Relaxed surfaces of Ba2Ra2O7 (P4/nmm)

Miller indices refer to the conventional cell with roughly a = 5.5 Å, c = 13.8 Å. A slab's termination, or an adsorbate's site, needn't be the most stable one. Unless it was free, the lattice is the bulk crystal's, which may come from another functional.

A (001) slab (4 Ba, 14 O and 4 Ra atoms), relaxed in r2SCAN with the first 10 atoms held:
22
Lattice="5.4465 0 0 0 5.4465 0 0 0 27.7169" pbc="T T F"
Ba 4.085 4.085 11.69
Ba 1.362 1.362 12.184
O 4.085 1.362 12.683
O 1.362 4.085 12.683
O 1.362 1.362 14.714
O 4.085 4.085 14.804
Ra 4.085 1.362 15.491
Ra 1.362 4.085 15.491
O 1.362 1.362 16.177
O 4.085 4.085 16.267
O 1.362 1.362 8.632
Ra 4.085 1.362 8.613
Ra 1.362 4.085 8.613
O 4.085 4.085 9.09
O 4.085 1.362 11.21
O 1.362 4.085 11.21
O 4.085 1.362 18.21
O 1.362 4.085 18.21
Ba 1.362 1.362 18.925
Ba 4.085 4.085 18.908
O 4.085 1.362 19.7
O 1.362 4.085 19.7

A (100) slab (8 Ba, 28 O and 8 Ra atoms), relaxed in r2SCAN:
44
Lattice="5.4465 0 0 0 13.9299 0 0 0 24.0898" pbc="T T F"
Ra 4.085 0.059 7.94
O 4.085 2.805 7.882
O 1.362 6.308 7.883
Ra 4.085 7.14 7.913
Ba 1.362 3.808 7.993
O 4.085 4.286 8.012
O 1.362 7.792 8.007
Ba 1.362 10.82 8.114
O 4.085 9.849 8.159
O 1.362 13.34 8.156
O 4.085 11.324 8.283
O 4.085 0.563 10.489
O 1.362 2.738 10.544
Ba 4.085 3.241 10.58
O 1.362 4.218 10.582
O 4.085 6.276 10.56
Ra 1.362 0.027 10.71
Ra 1.362 7.016 10.678
O 4.085 7.761 10.657
O 1.362 9.784 10.772
Ba 4.085 10.326 10.767
O 1.362 11.263 10.794
O 4.085 2.666 13.296
Ba 1.362 3.604 13.323
O 4.085 4.146 13.318
O 1.362 6.169 13.432
Ra 4.085 6.914 13.412
Ra 4.085 13.903 13.379
O 1.362 7.654 13.53
O 4.085 9.712 13.508
Ba 1.362 10.689 13.509
O 4.085 11.192 13.546
O 1.362 13.367 13.6
O 1.362 2.606 15.807
O 4.085 0.59 15.934
O 1.362 4.081 15.93
Ba 4.085 3.11 15.976
O 4.085 6.138 16.083
O 1.362 9.643 16.078
Ba 4.085 10.122 16.097
Ra 1.362 13.87 16.15
Ra 1.362 6.79 16.177
O 4.085 7.622 16.206
O 1.362 11.125 16.208

A (001) slab (4 Ba, 14 O and 4 Ra atoms), relaxed in r2SCAN with the first 10 atoms held:
22
Lattice="5.4465 0 0 0 5.4465 0 0 0 27.8185" pbc="T T F"
O 4.085 1.362 11.544
O 1.362 4.085 11.544
Ba 4.085 4.085 12.043
Ba 1.362 1.362 12.537
O 4.085 1.362 13.002
O 1.362 4.085 13.002
O 1.362 1.362 15.136
Ra 4.085 1.362 15.701
Ra 1.362 4.085 15.701
O 4.085 4.085 16.267
O 1.362 1.362 8.014
O 4.085 4.085 8.031
Ra 4.085 1.362 8.785
Ra 1.362 4.085 8.785
O 1.362 1.362 9.518
O 4.085 4.085 9.518
O 4.085 1.362 18.393
O 1.362 4.085 18.393
Ba 4.085 4.085 18.844
Ba 1.362 1.362 19.388
O 4.085 1.362 19.88
O 1.362 4.085 19.88

A (201) slab (16 Ba, 56 O and 16 Ra atoms), relaxed in r2SCAN:
88
Lattice="5.4465 0 0 0 28.3873 0 0 0 26.6107" pbc="T T F"
Ra 4.085 28.339 7.837
O 1.362 0.449 8.199
O 1.362 16.78 8.501
Ba 1.362 2.909 8.739
Ba 4.085 17.683 8.716
O 4.085 2.346 8.767
O 1.362 18.208 8.936
O 4.085 3.806 8.966
O 4.085 20.178 9.076
O 1.362 5.817 9.176
Ra 4.085 6.503 9.241
Ra 1.362 20.878 9.319
O 1.362 7.293 9.369
O 4.085 21.609 9.469
O 4.085 9.212 9.891
Ba 1.362 9.74 9.975
O 4.085 10.687 10.04
O 4.085 27.003 9.975
O 1.362 23.502 10.052
Ba 4.085 24.311 10.088
O 1.362 24.92 10.471
Ra 1.362 27.532 10.534
Ra 4.085 13.32 10.573
O 4.085 16.027 10.949
O 1.362 13.775 10.988
Ba 1.362 16.428 11.113
O 1.362 1.829 11.219
O 4.085 17.466 11.316
Ba 4.085 2.781 11.423
O 1.362 3.281 11.523
O 4.085 5.303 11.795
O 1.362 19.598 11.784
Ra 1.362 6.031 11.955
O 4.085 6.774 12.018
Ra 4.085 20.285 11.967
O 1.362 21.04 12.156
O 1.362 8.785 12.413
O 4.085 23.01 12.532
Ba 4.085 9.77 12.623
O 1.362 10.237 12.701
Ba 1.362 23.529 12.74
O 4.085 24.469 12.772
O 4.085 12.393 13.03
Ra 4.085 27.082 13.258
Ra 1.362 12.886 13.352
O 1.362 27.575 13.581
O 1.362 15.5 13.838
O 4.085 1.344 13.91
Ba 4.085 16.439 13.871
Ba 1.362 1.811 13.988
O 1.362 16.959 14.078
O 4.085 2.796 14.197
O 4.085 18.928 14.455
O 1.362 4.807 14.592
Ra 1.362 19.683 14.643
Ra 4.085 5.55 14.655
O 1.362 6.278 14.816
O 4.085 20.371 14.827
O 4.085 8.3 15.087
Ba 1.362 8.801 15.188
O 1.362 22.502 15.294
O 4.085 9.752 15.392
Ba 4.085 23.54 15.497
O 4.085 26.194 15.623
O 1.362 23.941 15.661
Ra 1.362 26.648 16.038
Ra 4.085 12.436 16.076
O 4.085 15.049 16.14
Ba 1.362 15.657 16.523
O 1.362 0.895 16.57
Ba 4.085 1.841 16.635
O 1.362 12.965 16.636
O 4.085 16.466 16.559
O 1.362 2.369 16.719
O 1.362 18.36 17.141
O 4.085 4.288 17.241
Ra 4.085 19.091 17.291
Ra 1.362 5.078 17.37
O 4.085 5.765 17.435
O 1.362 19.79 17.534
O 1.362 7.775 17.644
O 4.085 21.761 17.675
O 1.362 9.235 17.843
Ba 4.085 8.672 17.872
Ba 1.362 22.285 17.895
O 4.085 23.188 18.109
O 4.085 11.132 18.412
Ra 1.362 11.629 18.774

A (101) slab (12 Ba, 42 O and 12 Ra atoms), relaxed in r2SCAN with the first 25 atoms held:
66
Lattice="5.4465 0 0 0 14.9569 0 0 0 30.4376" pbc="T T F"
O 1.362 4.731 12.332
O 1.362 13.999 13.033
O 4.085 6.623 13.072
Ba 1.362 7.087 13.254
Ba 4.085 14.893 13.382
O 1.362 0.401 13.564
O 4.085 7.981 13.603
O 4.085 2.293 14.303
Ra 1.362 3.016 14.586
Ra 4.085 10.494 14.586
O 4.085 3.655 14.836
O 1.362 11.021 14.792
O 1.362 5.631 15.609
O 4.085 13.008 15.569
Ba 1.362 13.442 15.738
Ba 4.085 6.555 15.97
O 1.362 6.989 16.14
O 4.085 14.366 16.1
O 1.362 1.385 16.872
O 4.085 8.976 16.916
Ra 4.085 2.024 17.122
Ra 1.362 9.503 17.122
O 1.362 2.747 17.405
O 4.085 4.639 18.145
O 1.362 12.016 18.105
O 1.362 1.105 8.199
O 4.085 8.715 8.179
Ba 4.085 1.983 8.402
Ba 1.362 9.76 8.481
O 1.362 2.51 8.696
O 4.085 10.058 8.81
O 4.085 4.366 9.174
Ra 1.362 5.08 9.416
O 1.362 11.957 9.449
Ra 4.085 12.535 9.575
O 4.085 5.667 9.873
O 4.085 0.163 10.42
O 1.362 7.574 10.508
Ba 4.085 8.185 10.678
Ba 1.362 0.807 10.794
O 4.085 1.52 11.009
O 1.362 8.91 11.149
O 1.362 3.402 11.679
O 4.085 11.865 12.048
Ra 4.085 4.057 12.068
Ra 1.362 11.5 12.111
Ba 1.362 5.138 18.297
Ba 4.085 12.973 18.417
O 1.362 13.403 18.625
O 4.085 6.025 18.664
O 4.085 0.356 19.55
Ra 1.362 1.117 19.846
Ra 4.085 8.525 19.751
O 4.085 1.693 20.213
O 1.362 8.972 20.299
O 4.085 11.102 20.278
O 1.362 3.744 20.506
Ba 1.362 11.606 20.769
Ba 4.085 4.555 20.945
O 1.362 5.133 20.995
O 4.085 12.347 21.063
O 4.085 6.886 21.889
O 1.362 14.055 21.852
Ra 4.085 14.649 22.229
Ra 1.362 7.326 22.267
O 1.362 0.443 22.515

A (101) slab (12 Ba, 42 O and 12 Ra atoms), relaxed in r2SCAN:
66
Lattice="5.4465 0 0 0 14.9569 0 0 0 31.6291" pbc="T T F"
O 1.362 7.866 8.163
Ba 4.085 8.889 8.448
O 1.362 9.171 8.871
O 1.362 3.426 9.212
Ra 4.085 4.283 9.355
O 4.085 11.13 9.472
Ra 1.362 11.66 9.574
O 1.362 4.779 9.836
O 4.085 6.743 10.31
O 1.362 14.08 10.549
Ba 1.362 7.164 10.64
Ba 4.085 14.819 10.902
O 4.085 8.04 11.016
O 1.362 0.39 11.3
O 4.085 2.359 11.413
Ra 1.362 3.015 11.922
O 4.085 3.72 12.022
Ra 4.085 10.534 12.084
O 1.362 11.105 12.181
O 4.085 13.065 12.984
O 1.362 5.613 13.079
Ba 1.362 13.53 13.257
Ba 4.085 6.547 13.355
O 4.085 14.44 13.524
O 1.362 6.982 13.644
O 1.362 1.327 14.364
O 4.085 8.948 14.379
Ra 4.085 2.061 14.484
Ra 1.362 9.511 14.55
O 1.362 2.717 14.887
O 4.085 4.635 15.475
O 1.362 12.015 15.581
Ba 1.362 5.108 15.717
Ba 4.085 12.906 15.913
O 4.085 5.999 16.048
O 1.362 13.379 16.154
O 4.085 0.339 16.742
Ra 1.362 0.996 17.145
Ra 4.085 8.502 17.079
O 1.362 9.066 17.25
O 4.085 1.73 17.265
O 4.085 11.031 17.986
O 1.362 3.574 18.105
Ba 1.362 11.467 18.274
Ba 4.085 4.484 18.372
O 1.362 4.949 18.645
O 4.085 12.4 18.55
O 4.085 6.909 19.448
Ra 1.362 7.48 19.545
O 1.362 14.293 19.607
Ra 4.085 0.042 19.708
O 1.362 0.698 20.216
O 4.085 2.667 20.329
O 1.362 9.973 20.613
Ba 1.362 3.195 20.727
Ba 4.085 10.85 20.99
O 4.085 3.933 21.08
O 1.362 11.27 21.319
O 4.085 13.234 21.793
Ra 4.085 6.353 22.055
O 1.362 6.883 22.157
Ra 1.362 13.73 22.274
O 4.085 14.587 22.417
O 4.085 8.843 22.758
Ba 1.362 9.125 23.181
O 4.085 10.147 23.466

A (001) slab (8 Ba, 28 O and 8 Ra atoms), relaxed in r2SCAN with the first 24 atoms held:
44
Lattice="5.4465 0 0 0 5.4465 0 0 0 41.7484" pbc="T T F"
O 4.085 1.362 13.002
O 1.362 4.085 13.002
O 1.362 1.362 15.136
Ra 4.085 1.362 15.701
Ra 1.362 4.085 15.701
O 4.085 4.085 16.267
O 4.085 1.362 18.4
O 1.362 4.085 18.4
Ba 4.085 4.085 18.866
Ba 1.362 1.362 19.36
O 4.085 1.362 19.858
O 1.362 4.085 19.858
O 1.362 1.362 21.89
O 4.085 4.085 21.98
Ra 4.085 1.362 22.666
Ra 1.362 4.085 22.666
O 1.362 1.362 23.353
O 4.085 4.085 23.442
O 4.085 1.362 25.474
O 1.362 4.085 25.474
Ba 4.085 4.085 25.973
Ba 1.362 1.362 26.467
O 4.085 1.362 26.932
O 1.362 4.085 26.932
O 1.362 1.362 8.026
O 4.085 4.085 8.047
Ra 4.085 1.362 8.79
Ra 1.362 4.085 8.79
O 1.362 1.362 9.529
O 4.085 4.085 9.536
O 4.085 1.362 11.525
O 1.362 4.085 11.525
Ba 4.085 4.085 12.085
Ba 1.362 1.362 12.48
O 1.362 1.362 29.066
Ra 4.085 1.362 29.633
Ra 1.362 4.085 29.633
O 4.085 4.085 30.201
O 4.085 1.362 32.327
O 1.362 4.085 32.327
Ba 4.085 4.085 32.778
Ba 1.362 1.362 33.324
O 4.085 1.362 33.813
O 1.362 4.085 33.813
